Relaxed surfaces of NC3Hf2Ta2 (P4/mmm)

Miller indices refer to the conventional cell with roughly a = 4.5 Å, c = 4.5 Å. A slab's termination, or an adsorbate's site, needn't be the most stable one. Unless it was free, the lattice is the bulk crystal's, which may come from another functional.

A (001) slab (9 C, 6 Hf, 3 N and 6 Ta atoms), relaxed in r2SCAN with the first 8 atoms held:
24
Lattice="4.5152 0 0 0 4.5152 0 0 0 26.3154" pbc="T T F"
Ta 0 0 12.026
C 2.258 0 12.026
C 0 2.258 12.026
Ta 2.258 2.258 12.026
N 0 0 14.289
Hf 2.258 0 14.289
Hf 0 2.258 14.289
C 2.258 2.258 14.289
C 2.258 0 7.451
C 0 2.258 7.451
Ta 0 0 7.674
Ta 2.258 2.258 7.651
C 2.258 2.258 9.742
N 0 0 9.773
Hf 2.258 0 9.796
Hf 0 2.258 9.796
Ta 0 0 16.53
Ta 2.258 2.258 16.502
C 2.258 0 16.576
C 0 2.258 16.576
Hf 2.258 0 18.733
Hf 0 2.258 18.733
N 0 0 18.788
C 2.258 2.258 18.885

A (100) slab (9 C, 6 Hf, 3 N and 6 Ta atoms), relaxed in r2SCAN with the first 8 atoms held:
24
Lattice="4.5152 0 0 0 4.5262 0 0 0 26.288" pbc="T T F"
N 0 0 12.015
Hf 2.258 0 12.015
Ta 0 2.263 12.015
C 2.258 2.263 12.015
Hf 0 0 14.273
C 2.258 0 14.273
C 0 2.263 14.273
Ta 2.258 2.263 14.273
C 2.258 2.263 7.415
N 0 0 7.53
Hf 2.258 0 7.551
Ta 0 2.263 7.682
C 2.258 0 9.719
Hf 0 0 9.789
C 0 2.263 9.76
Ta 2.258 2.263 9.786
Hf 2.258 0 16.503
Ta 0 2.263 16.507
C 2.258 2.263 16.538
N 0 0 16.569
Ta 2.258 2.263 18.623
Hf 0 0 18.742
C 2.258 0 18.814
C 0 2.263 18.806
